Ba2Ag5BiSe6 (C2/m)

Ba2Ag5BiSe6 was modelled from Ba2Ag5BiS6 (C2/m; itself a constructed crystal) by replacing S by Se.

How was it computed?
We optimised the atoms and lattice with plane-wave r2SCAN, keeping the symmetry. We then ran the hybrid HSE06 on the result. For comparison we relaxed it with PBEsol.

Computing times, on virtual CPUs of a shared AMD EPYC server
Method | k-points | One run
r2SCAN | 6×6×2 | 84 s on 2 CPUs
PBEsol | 6×6×2 | 86 s on 1 CPU
HSE06 | 4×4×1 | 66 s on 2 CPUs
DD-RSH-CAM | 4×4×1 | 92 s on 2 CPUs
One run is the wall time to compute the 14-atom cell from scratch, at fixed geometry with those k-points, plus any analysis of its bands, orbitals and charges, which differs between methods. One run of DD-RSH-CAM leaves out the run for its permittivity.

Spin-orbit coupling is left out of the properties listed below, though the crystal holds Bi.

Where are the atoms?
data_Ba2Ag5BiSe6
_symmetry_space_group_name_H-M 'C2/m'
_symmetry_Int_Tables_number 12
_cell_length_a 14.28
_cell_length_b 4.411
_cell_length_c 11.709
_cell_angle_alpha 90
_cell_angle_beta 94.31
_cell_angle_gamma 90
loop_
_atom_site_label
_atom_site_fract_x
_atom_site_fract_y
_atom_site_fract_z
Se1 0.1328 0 0.4518
Se2 0.1632 0 0.0969
Se3 0.4161 0 0.2608
Ag1 0 0 0
Ag2 0.0226 0 0.2454
Ag3 0.3648 0 0.035
Ba1 0.2526 0 0.708
Bi1 0 0.5 0.5

What is known of its stability?
At 0 K, r2SCAN finds a vibration that is very soft or unstable, though PBEsol finds no imaginary vibration at the zone centre.

What does the calculation predict?
Property | Method and value
Band gap (eV) | r2SCAN gives 1.22, HSE06 gives 1.66, PBEsol gives 0.84
Formation energy (eV/atom) | r2SCAN gives −0.855, PBEsol gives −0.710
Volume per atom (Å³) | r2SCAN gives 26.26, PBEsol gives 24.94
Bulk modulus (GPa) | PBEsol gives 52
Harmonic-mean electron mass (m_e) | r2SCAN gives 0.473, PBEsol gives 0.444
Harmonic-mean hole mass (m_e) | r2SCAN gives 0.84, PBEsol gives 0.76

In r2SCAN the gap is indirect; the valence edge is mainly Se p and Ag d.